Relaxed structures from a DFT study of a vacancy of O at the 180° domain wall on (100) in polar orthorhombic (Pca21) Hf0.5Zr0.5O2

They can include metastable forms and reference structures, such as a clean host or a free molecule. Learned potentials proposed many of the starting structures, and made any amorphous part.

The defect with the wall at one place (Hf32O127Zr32), relaxed in r2SCAN+rVV10:
191
Lattice="5.0629 5.039 0 -5.0629 5.039 0 -0.0854 -0.0874 41.9046" pbc="T T T"
Hf 0.093 4.941 0.159
Hf 0.093 9.98 0.159
O -2.84 5.788 0.584
O 2.223 5.788 0.584
O -1.245 3.434 1.252
O -1.245 8.473 1.253
O 1.271 3.6 1.361
O 1.271 8.639 1.361
O -0.488 0.806 1.92
O -0.488 5.845 1.92
Zr -2.435 4.912 2.441
Zr 2.628 4.912 2.442
Hf 0.053 2.576 2.774
Hf 0.053 7.615 2.774
O -3.118 6.661 3.227
O 1.944 6.661 3.227
O -1.186 3.95 3.853
O 3.877 3.949 3.853
O -3.738 3.937 3.991
O 1.325 3.937 3.991
O -0.611 1.574 4.514
O -0.611 6.613 4.514
Zr -2.47 2.565 5.056
Zr -2.471 7.604 5.056
Hf 0.061 4.905 5.395
Hf 0.061 9.943 5.395
O -3.16 5.881 5.879
O 1.903 5.881 5.879
O -1.2 3.537 6.457
O -1.2 8.576 6.457
O 1.316 3.538 6.62
O 1.316 8.577 6.62
O -0.624 0.868 7.138
O -0.624 5.907 7.139
Zr -2.477 4.915 7.682
Zr 2.586 4.915 7.682
Hf 0.051 2.572 8.018
Hf 0.051 7.611 8.018
O -3.171 6.636 8.511
O 1.892 6.636 8.511
O -1.208 3.939 9.078
O 3.855 3.939 9.078
O -3.756 3.943 9.242
O 1.307 3.943 9.242
O -0.63 1.572 9.768
O -0.63 6.611 9.768
Zr -2.487 2.565 10.307
Zr 2.576 2.565 10.307
Hf 0.046 4.906 10.643
Hf 0.046 9.945 10.644
O -3.172 5.877 11.134
O 1.891 5.877 11.134
O -1.215 3.542 11.703
O -1.215 8.581 11.703
O 1.299 3.532 11.856
O 1.299 8.571 11.856
O -0.621 0.859 12.412
O -0.621 5.898 12.412
Zr -2.493 4.912 12.93
Zr 2.57 4.912 12.93
Hf 0.044 2.576 13.267
Hf 0.044 7.615 13.267
O -3.147 6.667 13.736
O 1.916 6.667 13.736
O -1.23 3.92 14.332
O 3.832 3.92 14.332
O -3.779 3.969 14.449
O 1.284 3.969 14.448
O -0.536 1.619 15.089
O -0.536 6.658 15.089
Zr -2.51 2.56 15.545
Zr 2.553 2.56 15.544
Hf 0.065 4.891 15.872
Hf 0.064 9.929 15.872
O -2.891 5.743 16.252
O 2.172 5.743 16.251
O 1.189 3.336 17.017
O -1.328 3.667 17.005
O 1.189 8.375 17.017
O -1.328 8.706 17.005
O 0.167 0.734 17.737
O 0.168 5.772 17.737
Zr -2.723 4.91 18.159
Zr 2.34 4.91 18.159
Hf -0.166 2.575 18.483
Hf -0.166 7.613 18.483
O -2.137 6.708 18.888
O 2.925 6.71 18.885
O -3.961 3.987 19.575
O 1.102 3.988 19.575
O -1.416 3.938 19.691
O 3.647 3.938 19.689
O 0.466 1.625 20.249
O 0.466 6.664 20.25
Zr 2.357 2.588 20.763
Zr 2.357 7.626 20.762
Hf -0.165 4.922 21.099
Hf 4.898 4.922 21.096
O -2.031 5.886 21.565
O 3.035 5.886 21.558
O 1.094 3.553 22.171
O 1.096 8.592 22.173
O -1.423 3.56 22.319
O -1.421 8.594 22.314
O 0.501 0.876 22.851
O 0.504 5.919 22.851
Zr -2.696 4.927 23.384
Zr 2.374 4.937 23.384
Hf -0.161 2.593 23.724
Hf -0.159 7.631 23.718
O -2.005 6.654 24.203
O 3.044 6.67 24.198
O -3.964 3.956 24.798
O 1.099 3.975 24.784
O -1.417 3.961 24.949
O 3.645 3.959 24.928
O 0.537 1.605 25.459
O 0.498 6.649 25.489
Zr -2.694 2.586 26.028
Zr 2.393 2.583 25.994
Hf -0.154 4.929 26.334
Hf 4.945 4.921 26.32
O -1.973 5.913 26.843
O 3.054 5.882 26.833
O 1.101 3.542 27.405
O -1.333 8.587 27.548
O -1.477 3.524 27.569
O 0.509 0.847 28.077
O 0.566 5.942 28.069
Zr -2.716 4.912 28.608
Zr 2.409 4.916 28.612
Hf -0.154 2.572 28.964
Hf -0.18 7.579 28.983
O -2.023 6.662 29.448
O 3.088 6.62 29.473
O -3.965 3.9 29.963
O 1.102 3.943 30.014
O -1.414 3.934 30.19
O 3.647 3.945 30.198
O 0.535 1.559 30.692
O 0.525 6.597 30.721
Zr -2.686 2.558 31.245
Zr 2.375 2.566 31.252
Hf -0.155 4.896 31.586
Hf 4.904 4.911 31.583
O -1.991 5.882 32.079
O 3.079 5.886 32.09
O 1.1 3.538 32.645
O 1.101 8.588 32.624
O -1.417 3.534 32.815
O -1.414 8.577 32.816
O 0.53 0.873 33.328
O 0.533 5.907 33.336
Zr -2.683 4.916 33.872
Zr 2.381 4.914 33.88
Hf -0.153 2.571 34.213
Hf -0.153 7.607 34.208
O -1.989 6.635 34.706
O 3.075 6.633 34.711
O -3.956 3.932 35.261
O 1.107 3.934 35.271
O -1.409 3.945 35.433
O 3.654 3.943 35.434
O 0.53 1.569 35.964
O 0.527 6.61 35.967
Zr -2.681 2.566 36.498
Zr 2.384 2.565 36.499
Hf -0.146 4.905 36.839
Hf 4.917 4.904 36.838
O -1.994 5.874 37.329
O 3.069 5.874 37.329
O 1.113 3.545 37.9
O 1.113 8.586 37.897
O -1.408 3.521 38.033
O -1.408 8.56 38.033
O 0.492 0.842 38.621
O 0.492 5.881 38.621
Zr -2.654 4.906 39.117
Zr 2.409 4.906 39.118
Hf -0.172 2.574 39.454
Hf -0.173 7.613 39.454
O -2.128 6.709 39.915
O 2.935 6.709 39.915
O -3.873 3.856 40.531
O 1.19 3.856 40.532
O -1.329 4.067 40.633
O 3.734 4.067 40.633
O 0.167 1.663 41.269
O 0.167 6.702 41.269
Zr -2.661 2.526 41.736
Zr 2.401 2.526 41.736

The defect with the wall at one place (Hf32O127Zr32), relaxed in r2SCAN+rVV10:
191
Lattice="5.0629 5.039 0 -5.0629 5.039 0 -0.0854 -0.0874 41.9046" pbc="T T T"
Hf -4.948 4.931 0.159
Hf 0.115 4.931 0.158
O -2.818 5.78 0.585
O 2.244 5.78 0.585
O -1.22 3.425 1.251
O -1.22 8.464 1.252
O 1.296 3.59 1.362
O 1.296 8.63 1.364
O -0.465 0.797 1.921
O -0.464 5.836 1.921
Zr -2.408 4.901 2.442
Zr 2.654 4.902 2.442
Hf 0.079 2.565 2.773
Hf 0.08 7.604 2.774
O -3.094 6.648 3.23
O 1.972 6.652 3.228
O -1.158 3.938 3.851
O 3.906 3.94 3.853
O -3.709 3.924 4
O 1.353 3.925 3.991
O -0.584 1.563 4.516
O -0.585 6.601 4.511
Zr -2.44 2.553 5.059
Zr -2.44 7.594 5.055
Hf 0.09 4.894 5.392
Hf 0.092 9.935 5.399
O -3.131 5.874 5.885
O 1.929 5.87 5.876
O -1.167 3.528 6.455
O -1.165 8.563 6.456
O 1.35 3.527 6.621
O 1.35 8.577 6.639
O -0.595 0.859 7.141
O -0.6 5.9 7.131
Zr -2.438 4.907 7.687
Zr 2.618 4.898 7.684
Hf 0.085 2.563 8.017
Hf 0.081 7.596 8.023
O -3.145 6.617 8.524
O 1.918 6.615 8.499
O -1.174 3.928 9.071
O 3.887 3.926 9.079
O -3.724 3.899 9.297
O 1.342 3.931 9.251
O -0.623 6.583 9.745
O -0.574 1.575 9.77
Zr -2.442 2.534 10.295
Zr -2.451 7.591 10.305
Hf -4.967 4.906 10.656
Hf 0.053 4.898 10.653
O -3.14 5.85 11.143
O 1.886 5.891 11.143
O -1.246 3.541 11.713
O -1.113 8.558 11.698
O 1.337 3.527 11.862
O -0.627 0.884 12.377
O -0.59 5.904 12.378
Zr -2.497 4.912 12.944
Zr 2.603 4.925 12.931
Hf 0.073 7.615 13.247
Hf 0.056 2.58 13.272
O 1.929 6.664 13.724
O -3.173 6.655 13.765
O -1.187 3.944 14.336
O 3.873 3.945 14.316
O -3.74 3.942 14.472
O 1.327 3.964 14.485
O -0.622 1.572 15.006
O -0.602 6.629 15.003
Zr -2.468 7.611 15.543
Zr -2.467 2.572 15.551
Hf 0.056 4.916 15.882
Hf 0.061 9.948 15.882
O -3.16 5.886 16.377
O 1.9 5.891 16.375
O -1.198 3.545 16.948
O -1.196 8.587 16.942
O 1.319 3.546 17.109
O 1.319 8.584 17.109
O -0.621 0.876 17.625
O -0.626 5.917 17.627
Zr -2.474 4.922 18.174
Zr 2.59 4.922 18.172
Hf 0.057 2.578 18.507
Hf 0.056 7.617 18.507
O -3.169 6.641 19.006
O 1.894 6.641 19.004
O -1.2 3.945 19.568
O 3.863 3.944 19.566
O -3.747 3.947 19.736
O 1.316 3.948 19.736
O -0.629 1.575 20.252
O -0.628 6.615 20.253
Zr -2.477 2.571 20.799
Zr 2.585 2.571 20.799
Hf -5.01 4.915 21.133
Hf 0.053 4.914 21.133
O -3.171 5.889 21.63
O 1.892 5.889 21.63
O -1.203 3.548 22.192
O -1.203 8.588 22.192
O 1.312 3.543 22.359
O 1.312 8.582 22.359
O -0.626 0.876 22.884
O -0.626 5.915 22.885
Zr -2.481 4.921 23.423
Zr 2.582 4.921 23.423
Hf 0.053 2.579 23.76
Hf 0.053 7.618 23.76
O -3.165 6.648 24.251
O 1.898 6.648 24.252
O -1.206 3.944 24.819
O 3.857 3.944 24.819
O -3.754 3.954 24.973
O 1.308 3.954 24.973
O -0.612 1.588 25.529
O -0.612 6.627 25.529
Zr -2.482 2.575 26.047
Zr 2.581 2.575 26.047
Hf -5.007 4.911 26.384
Hf 0.056 4.911 26.384
O -3.134 5.859 26.853
O 1.928 5.859 26.854
O -1.217 3.566 27.449
O -1.217 8.605 27.449
O 1.297 3.518 27.566
O 1.297 8.557 27.566
O -0.522 0.829 28.207
O -0.522 5.868 28.207
Zr -2.495 4.927 28.661
Zr 2.568 4.927 28.661
Hf 0.08 2.596 28.99
Hf 0.08 7.635 28.99
O -2.874 6.783 29.369
O 2.189 6.783 29.368
O -1.31 3.821 30.122
O 3.752 3.82 30.122
O -3.856 4.151 30.134
O 1.206 4.151 30.134
O 0.185 1.715 30.855
O 0.186 6.754 30.855
Zr -2.704 2.577 31.276
Zr 2.359 2.577 31.276
Hf -0.147 4.913 31.601
Hf 4.916 4.913 31.601
O -2.118 5.817 32.004
O 2.945 5.816 32.004
O 1.123 3.5 32.693
O 1.123 8.539 32.693
O -1.395 3.548 32.807
O -1.395 8.587 32.807
O 0.486 0.824 33.369
O 0.486 5.863 33.369
Zr -2.683 4.9 33.879
Zr 2.38 4.9 33.879
Hf -0.144 2.566 34.216
Hf -0.144 7.605 34.216
O -2.007 6.641 34.679
O 3.056 6.641 34.679
O -3.944 3.934 35.288
O 1.119 3.933 35.288
O -1.397 3.935 35.431
O 3.666 3.935 35.431
O 0.525 1.572 35.975
O 0.525 6.611 35.975
Zr -2.67 2.557 36.498
Zr 2.393 2.557 36.498
Hf -0.131 4.894 36.841
Hf -0.131 9.933 36.841
O -1.989 5.861 37.321
O 3.074 5.861 37.321
O 1.13 3.533 37.906
O 1.13 8.572 37.906
O -1.392 3.511 38.032
O -1.392 8.55 38.032
O 0.504 0.828 38.624
O 0.504 5.867 38.624
Zr -2.637 4.896 39.117
Zr 2.426 4.895 39.117
Hf -0.154 2.565 39.455
Hf -0.154 7.604 39.455
O -2.112 6.699 39.912
O 2.951 6.699 39.913
O -3.852 3.846 40.535
O 1.211 3.846 40.534
O -1.309 4.058 40.632
O 3.754 4.058 40.632
O 0.183 1.653 41.27
O 0.182 6.692 41.27
Zr -2.638 2.517 41.736
Zr 2.425 2.517 41.736

The defect with the wall at one place (Hf32O127Zr32), relaxed in r2SCAN+rVV10:
191
Lattice="5.0629 5.039 0 -5.0629 5.039 0 -0.0854 -0.0874 41.9046" pbc="T T T"
Hf -4.968 4.944 0.16
Hf 0.095 4.944 0.16
O -2.838 5.791 0.585
O 2.225 5.791 0.585
O -1.243 3.437 1.254
O -1.243 8.476 1.254
O 1.273 3.603 1.363
O 1.273 8.642 1.363
O -0.486 0.809 1.921
O -0.486 5.848 1.921
Zr -2.433 4.915 2.443
Zr 2.63 4.915 2.443
Hf 0.055 2.578 2.775
Hf 0.055 7.617 2.775
O -3.117 6.664 3.228
O 1.946 6.664 3.228
O -1.184 3.952 3.854
O 3.879 3.952 3.854
O -3.736 3.94 3.993
O 1.327 3.94 3.993
O -0.609 1.577 4.515
O -0.609 6.616 4.515
Zr -2.468 2.568 5.057
Zr -2.468 7.607 5.057
Hf 0.063 4.907 5.397
Hf 0.063 9.946 5.397
O -3.158 5.883 5.88
O 1.905 5.883 5.88
O -1.198 3.54 6.458
O -1.198 8.578 6.458
O 1.318 3.541 6.621
O 1.318 8.58 6.621
O -0.622 0.87 7.14
O -0.622 5.909 7.14
Zr -2.475 4.917 7.684
Zr 2.588 4.918 7.684
Hf 0.052 2.575 8.02
Hf 0.052 7.614 8.02
O -3.17 6.639 8.512
O 1.893 6.639 8.512
O -1.206 3.941 9.079
O 3.857 3.941 9.079
O -3.754 3.945 9.243
O 1.309 3.945 9.243
O -0.628 1.575 9.77
O -0.628 6.614 9.769
Zr -2.486 2.567 10.308
Zr 2.577 2.567 10.308
Hf 0.048 4.909 10.645
Hf 0.048 9.948 10.645
O -3.171 5.879 11.135
O 1.893 5.879 11.134
O -1.213 3.545 11.704
O -1.214 8.584 11.704
O 1.301 3.535 11.858
O 1.301 8.574 11.858
O -0.62 0.862 12.413
O -0.62 5.901 12.413
Zr -2.491 4.915 12.932
Zr 2.572 4.914 12.931
Hf 0.046 2.579 13.267
Hf 0.045 7.617 13.269
O -3.146 6.668 13.738
O 1.917 6.669 13.737
O -1.228 3.924 14.333
O 3.834 3.922 14.332
O 1.286 3.97 14.45
O -3.778 3.971 14.451
O -0.536 1.624 15.089
O -0.538 6.658 15.091
Zr -2.507 2.563 15.544
Zr 2.552 2.561 15.548
Hf 0.072 4.894 15.874
Hf 0.062 9.933 15.873
O 2.177 5.743 16.245
O -2.903 5.748 16.258
O 1.19 3.34 17.022
O -1.326 3.679 17.004
O 1.192 8.381 17.02
O -1.324 8.701 17.001
O 0.147 0.734 17.742
O 0.178 5.778 17.741
Zr -2.723 4.905 18.16
Zr 2.352 4.921 18.159
Hf -0.17 2.582 18.485
Hf -0.162 7.616 18.48
O -2.132 6.705 18.882
O 2.907 6.73 18.877
O -3.958 3.987 19.589
O 1.106 4.007 19.576
O -1.413 3.944 19.694
O 3.65 3.939 19.673
O 0.483 1.641 20.241
O 0.444 6.685 20.274
Zr 2.374 2.59 20.745
Zr 2.349 7.635 20.783
Hf -0.164 4.929 21.087
Hf 4.93 4.924 21.075
O -2.01 5.9 21.565
O 3.019 5.872 21.559
O 1.092 3.538 22.169
O -1.485 3.531 22.318
O -1.346 8.591 22.297
O 0.487 0.843 22.834
O 0.539 5.933 22.829
Zr -2.73 4.914 23.357
Zr 2.394 4.915 23.362
Hf -0.166 2.577 23.715
Hf -0.189 7.584 23.731
O 3.07 6.624 24.216
O -2.039 6.667 24.189
O -3.975 3.905 24.715
O 1.091 3.948 24.769
O -1.425 3.936 24.94
O 3.635 3.948 24.947
O 0.522 1.564 25.444
O 0.51 6.604 25.472
Zr 2.364 2.569 26.001
Zr 2.365 7.6 25.995
Hf -0.165 4.9 26.335
Hf 4.893 4.914 26.332
O -2.001 5.886 26.828
O 3.069 5.89 26.839
O 1.09 3.539 27.395
O 1.09 8.59 27.374
O -1.429 3.539 27.568
O -1.425 8.582 27.568
O 0.522 0.876 28.075
O 0.526 5.911 28.082
Zr -2.695 4.919 28.623
Zr 2.369 4.917 28.63
Hf -0.161 2.573 28.962
Hf -0.161 7.609 28.956
O -1.993 6.634 29.457
O 3.07 6.632 29.463
O -3.967 3.935 30.009
O 1.096 3.937 30.019
O -1.42 3.941 30.192
O 3.643 3.939 30.193
O 0.531 1.566 30.702
O 0.527 6.608 30.704
Zr -2.689 2.565 31.252
Zr 2.376 2.564 31.253
Hf -0.155 4.909 31.586
Hf 4.908 4.909 31.585
O -1.989 5.886 32.085
O 3.074 5.886 32.085
O 1.102 3.544 32.644
O 1.102 8.585 32.641
O -1.413 3.539 32.815
O -1.413 8.578 32.816
O 0.531 0.874 33.331
O 0.532 5.913 33.332
Zr -2.681 4.917 33.877
Zr 2.382 4.917 33.878
Hf -0.151 2.574 34.212
Hf -0.151 7.612 34.212
O -1.988 6.638 34.709
O 3.075 6.638 34.709
O -3.955 3.938 35.27
O 1.108 3.938 35.27
O -1.407 3.947 35.434
O 3.656 3.947 35.434
O 0.53 1.573 35.966
O 0.53 6.612 35.967
Zr -2.678 2.568 36.5
Zr 2.385 2.568 36.5
Hf -0.144 4.907 36.84
Hf 4.919 4.907 36.84
O -1.993 5.877 37.33
O 3.07 5.877 37.331
O 1.115 3.548 37.901
O 1.115 8.588 37.9
O -1.406 3.524 38.034
O -1.406 8.563 38.034
O 0.494 0.845 38.623
O 0.494 5.883 38.622
Zr -2.652 4.909 39.119
Zr 2.411 4.909 39.119
Hf -0.171 2.577 39.455
Hf -0.171 7.616 39.455
O -2.126 6.712 39.916
O 2.936 6.712 39.916
O -3.871 3.859 40.533
O 1.192 3.858 40.533
O -1.327 4.07 40.634
O 3.736 4.07 40.634
O 0.168 1.665 41.27
O 0.169 6.704 41.27
Zr -2.659 2.529 41.737
Zr 2.403 2.529 41.737

The defect with the wall at one place (Hf32O127Zr32), relaxed in r2SCAN+rVV10:
191
Lattice="5.0629 5.039 0 -5.0629 5.039 0 -0.0854 -0.0874 41.9046" pbc="T T T"
Hf -4.967 4.944 0.16
Hf 0.096 4.944 0.16
O -2.837 5.793 0.585
O 2.226 5.793 0.585
O -1.242 3.44 1.253
O -1.241 8.479 1.253
O 1.275 3.605 1.363
O 1.275 8.644 1.363
O -0.485 0.812 1.921
O -0.485 5.851 1.921
Zr -2.431 4.918 2.443
Zr 2.632 4.918 2.443
Hf 0.057 2.581 2.775
Hf 0.057 7.62 2.775
O -3.115 6.668 3.228
O 1.948 6.668 3.228
O -1.182 3.956 3.853
O 3.881 3.957 3.853
O -3.734 3.944 3.993
O 1.329 3.944 3.993
O -0.608 1.581 4.514
O -0.608 6.62 4.514
Zr -2.466 2.574 5.057
Zr -2.466 7.613 5.057
Hf 0.065 4.913 5.396
Hf 0.065 9.952 5.396
O -3.157 5.891 5.881
O 1.906 5.89 5.881
O -1.195 3.546 6.458
O -1.195 8.585 6.458
O 1.321 3.549 6.623
O 1.321 8.588 6.623
O -0.621 0.878 7.138
O -0.621 5.917 7.138
Zr -2.472 4.926 7.684
Zr 2.591 4.926 7.684
Hf 0.055 2.582 8.019
Hf 0.055 7.621 8.019
O -3.17 6.645 8.514
O 1.893 6.645 8.514
O -1.202 3.95 9.078
O 3.86 3.95 9.078
O -3.75 3.952 9.248
O 1.313 3.952 9.248
O -0.632 1.581 9.764
O -0.632 6.62 9.764
Zr -2.481 2.577 10.31
Zr 2.581 2.577 10.31
Hf 0.049 4.92 10.645
Hf 0.049 9.959 10.645
O -3.177 5.896 11.14
O 1.886 5.896 11.14
O -1.21 3.556 11.703
O -1.21 8.595 11.703
O 1.305 3.551 11.87
O 1.305 8.59 11.871
O -0.633 0.884 12.395
O -0.633 5.923 12.395
Zr -2.49 4.931 12.935
Zr 2.574 4.93 12.934
Hf 0.045 2.587 13.271
Hf 0.044 7.627 13.271
O -3.174 6.657 13.763
O 1.889 6.658 13.76
O -1.216 3.953 14.329
O 3.847 3.953 14.328
O -3.766 3.964 14.486
O 1.298 3.963 14.485
O -0.624 1.599 15.04
O -0.622 6.637 15.041
Zr -2.494 2.586 15.557
Zr 2.571 2.587 15.561
Hf 0.045 4.92 15.893
Hf 0.044 9.961 15.896
O -3.148 5.871 16.365
O 1.914 5.871 16.358
O -1.232 3.579 16.958
O -1.227 8.619 16.955
O 1.285 3.532 17.079
O 1.283 8.572 17.078
O -0.541 0.848 17.722
O -0.538 5.877 17.722
Zr -2.507 4.934 18.172
Zr 2.553 4.949 18.173
Hf 0.066 2.614 18.503
Hf 0.072 7.641 18.5
O -2.885 6.793 18.874
O 2.138 6.797 18.87
O -1.329 3.83 19.631
O 3.735 3.83 19.618
O 1.188 4.174 19.643
O -3.872 4.161 19.655
O 0.195 1.745 20.369
O 0.172 6.791 20.4
Zr 2.351 2.59 20.77
Zr 2.314 7.635 20.802
Hf -0.171 4.927 21.099
Hf 4.921 4.93 21.088
O -2.126 5.835 21.503
O 2.916 5.822 21.516
O 1.099 3.503 22.199
O -1.478 3.539 22.314
O -1.346 8.595 22.299
O 0.454 0.802 22.868
O 0.488 5.883 22.859
Zr -2.737 4.897 23.364
Zr 2.38 4.899 23.367
Hf -0.172 2.565 23.715
Hf -0.191 7.576 23.729
O 3.046 6.625 24.196
O -2.056 6.663 24.166
O -3.978 3.894 24.725
O 1.086 3.937 24.781
O -1.429 3.923 24.94
O 3.632 3.934 24.946
O 0.51 1.557 25.449
O 0.498 6.598 25.476
Zr 2.358 2.557 26
Zr 2.359 7.588 25.995
Hf -0.168 4.888 26.336
Hf 4.891 4.9 26.332
O -2.01 5.872 26.82
O 3.061 5.875 26.832
O 1.089 3.526 27.398
O 1.088 8.577 27.377
O -1.431 3.528 27.567
O -1.427 8.571 27.567
O 0.516 0.862 28.077
O 0.52 5.898 28.083
Zr -2.697 4.909 28.622
Zr 2.368 4.906 28.629
Hf -0.163 2.563 28.962
Hf -0.162 7.599 28.956
O -1.997 6.625 29.455
O 3.066 6.623 29.46
O -3.968 3.927 30.01
O 1.095 3.929 30.02
O -1.421 3.932 30.191
O 3.643 3.931 30.192
O 0.529 1.559 30.702
O 0.525 6.601 30.704
Zr -2.69 2.557 31.252
Zr 2.374 2.557 31.253
Hf -0.156 4.901 31.586
Hf 4.907 4.901 31.585
O -1.99 5.879 32.084
O 3.073 5.879 32.084
O 1.102 3.537 32.644
O 1.102 8.578 32.642
O -1.414 3.533 32.815
O -1.414 8.572 32.815
O 0.53 0.867 33.331
O 0.531 5.907 33.331
Zr -2.682 4.912 33.877
Zr 2.382 4.912 33.877
Hf -0.151 2.568 34.212
Hf -0.151 7.606 34.212
O -1.989 6.633 34.708
O 3.074 6.633 34.708
O -3.955 3.933 35.269
O 1.108 3.934 35.27
O -1.408 3.943 35.434
O 3.655 3.943 35.434
O 0.53 1.569 35.966
O 0.529 6.609 35.966
Zr -2.678 2.565 36.5
Zr 2.385 2.565 36.5
Hf -0.144 4.904 36.84
Hf 4.919 4.904 36.84
O -1.993 5.874 37.33
O 3.071 5.874 37.33
O 1.115 3.546 37.9
O 1.115 8.585 37.9
O -1.406 3.521 38.034
O -1.406 8.56 38.034
O 0.494 0.843 38.622
O 0.494 5.881 38.622
Zr -2.652 4.908 39.118
Zr 2.411 4.908 39.118
Hf -0.17 2.575 39.455
Hf -0.17 7.614 39.455
O -2.127 6.711 39.916
O 2.936 6.711 39.916
O -3.87 3.859 40.533
O 1.193 3.858 40.533
O -1.326 4.07 40.633
O 3.737 4.07 40.633
O 0.168 1.666 41.27
O 0.168 6.705 41.27
Zr -2.658 2.531 41.737
Zr 2.405 2.531 41.737

The defect with the wall at one place (Hf32O127Zr32), relaxed in r2SCAN+rVV10:
191
Lattice="5.0629 5.039 0 -5.0629 5.039 0 -0.0854 -0.0874 41.9046" pbc="T T T"
Hf -4.966 4.945 0.159
Hf 0.097 4.944 0.159
O -2.837 5.792 0.585
O 2.226 5.792 0.585
O -1.241 3.437 1.253
O -1.241 8.476 1.253
O 1.275 3.603 1.363
O 1.275 8.642 1.363
O -0.484 0.809 1.921
O -0.484 5.848 1.921
Zr -2.43 4.914 2.442
Zr 2.633 4.914 2.442
Hf 0.058 2.578 2.774
Hf 0.058 7.617 2.774
O -3.114 6.663 3.228
O 1.949 6.663 3.228
O -1.18 3.951 3.853
O 3.883 3.951 3.853
O -3.732 3.939 3.992
O 1.331 3.939 3.992
O -0.605 1.576 4.513
O -0.605 6.614 4.513
Zr -2.464 2.567 5.056
Zr -2.464 7.606 5.055
Hf 0.067 4.906 5.394
Hf 0.067 9.945 5.394
O -3.154 5.883 5.88
O 1.909 5.883 5.88
O -1.192 3.538 6.456
O -1.192 8.576 6.456
O 1.324 3.541 6.621
O 1.324 8.58 6.621
O -0.619 0.869 7.136
O -0.619 5.908 7.136
Zr -2.469 4.915 7.682
Zr 2.594 4.915 7.682
Hf 0.058 2.572 8.016
Hf 0.058 7.611 8.016
O -3.167 6.633 8.512
O 1.896 6.633 8.512
O -1.199 3.938 9.076
O 3.864 3.938 9.076
O -3.745 3.939 9.247
O 1.318 3.939 9.246
O -0.629 1.568 9.759
O -0.629 6.607 9.759
Zr -2.477 2.562 10.307
Zr -2.477 7.601 10.307
Hf 0.052 4.907 10.64
Hf 0.052 9.946 10.641
O -3.175 5.884 11.139
O 1.887 5.884 11.139
O -1.205 3.541 11.699
O -1.205 8.58 11.699
O 1.311 3.538 11.87
O 1.311 8.578 11.872
O -0.635 0.871 12.385
O -0.635 5.909 12.385
Zr -2.483 4.914 12.932
Zr 2.579 4.914 12.932
Hf 0.046 2.571 13.265
Hf 0.047 7.609 13.266
O -3.18 6.633 13.763
O 1.886 6.635 13.761
O -1.211 3.935 14.325
O 3.853 3.935 14.323
O -3.759 3.939 14.496
O 1.304 3.94 14.49
O -0.636 1.57 15.017
O -0.635 6.607 15.014
Zr -2.49 2.561 15.558
Zr 2.573 2.562 15.554
Hf 0.043 4.903 15.89
Hf 0.045 9.945 15.892
O -3.173 5.874 16.382
O 1.887 5.873 16.377
O -1.214 8.578 16.946
O -1.218 3.54 16.952
O 1.298 3.528 17.104
O 1.298 8.575 17.116
O -0.619 0.856 17.662
O -0.629 5.896 17.657
Zr -2.494 4.91 18.18
Zr 2.571 4.904 18.175
Hf 0.044 2.574 18.516
Hf 0.043 7.608 18.515
O -3.141 6.665 18.983
O 1.917 6.658 18.964
O -1.232 3.928 19.579
O 3.832 3.918 19.574
O -3.781 3.94 19.735
O 1.282 3.971 19.699
O -0.506 1.64 20.345
O -0.522 6.656 20.335
Zr -2.51 2.548 20.771
Zr 2.557 2.56 20.789
Hf -4.989 4.896 21.129
Hf 0.048 4.88 21.119
O -2.885 5.75 21.494
O 2.171 5.741 21.506
O -1.271 8.683 22.243
O 1.183 3.345 22.264
O -1.383 3.642 22.261
O 0.155 0.734 22.986
O 0.148 5.779 22.974
Zr -2.736 4.896 23.393
Zr 2.344 4.897 23.403
Hf -0.177 2.57 23.732
Hf -0.192 7.599 23.755
O -2.176 6.741 24.124
O 2.904 6.703 24.132
O -3.975 3.949 24.783
O 1.091 3.989 24.817
O -1.426 3.924 24.945
O 3.636 3.946 24.941
O 0.453 1.614 25.493
O 0.447 6.649 25.512
Zr 2.345 2.577 26.005
Zr 2.344 7.612 26.007
Hf -0.179 4.906 26.348
Hf 4.889 4.915 26.343
O -2.042 5.876 26.807
O 3.032 5.88 26.813
O 1.083 3.541 27.415
O 1.083 8.586 27.405
O -1.436 3.547 27.573
O -1.432 8.587 27.566
O 0.498 0.87 28.092
O 0.501 5.907 28.096
Zr -2.706 4.923 28.631
Zr 2.359 4.92 28.631
Hf -0.168 2.58 28.968
Hf -0.168 7.617 28.964
O -2.009 6.644 29.454
O 3.053 6.642 29.457
O -3.972 3.945 30.024
O 1.091 3.946 30.029
O -1.426 3.947 30.196
O 3.637 3.946 30.194
O 0.518 1.577 30.711
O 0.515 6.618 30.712
Zr -2.695 2.569 31.256
Zr 2.369 2.57 31.256
Hf -0.16 4.914 31.59
Hf 4.903 4.914 31.59
O -1.998 5.889 32.086
O 3.066 5.889 32.086
O 1.098 3.547 32.65
O 1.098 8.587 32.649
O -1.417 3.543 32.818
O -1.417 8.582 32.817
O 0.525 0.876 33.336
O 0.526 5.915 33.337
Zr -2.685 4.921 33.88
Zr 2.378 4.921 33.88
Hf -0.154 2.578 34.215
Hf -0.154 7.617 34.215
O -1.992 6.642 34.71
O 3.07 6.642 34.711
O -3.957 3.942 35.274
O 1.106 3.942 35.274
O -1.41 3.951 35.436
O 3.653 3.951 35.436
O 0.527 1.578 35.969
O 0.526 6.617 35.969
Zr -2.68 2.571 36.502
Zr 2.383 2.571 36.502
Hf -0.145 4.91 36.842
Hf 4.918 4.91 36.842
O -1.994 5.879 37.332
O 3.069 5.879 37.332
O 1.114 3.55 37.903
O 1.114 8.59 37.903
O -1.407 3.526 38.035
O -1.407 8.565 38.035
O 0.493 0.846 38.624
O 0.493 5.885 38.624
Zr -2.652 4.91 39.12
Zr 2.411 4.91 39.12
Hf -0.17 2.579 39.456
Hf -0.17 7.618 39.456
O -2.126 6.713 39.917
O 2.937 6.713 39.917
O -3.87 3.86 40.534
O 1.193 3.859 40.534
O -1.326 4.072 40.634
O 3.737 4.072 40.634
O 0.169 1.667 41.271
O 0.17 6.705 41.27
Zr -2.658 2.53 41.737
Zr 2.405 2.53 41.737
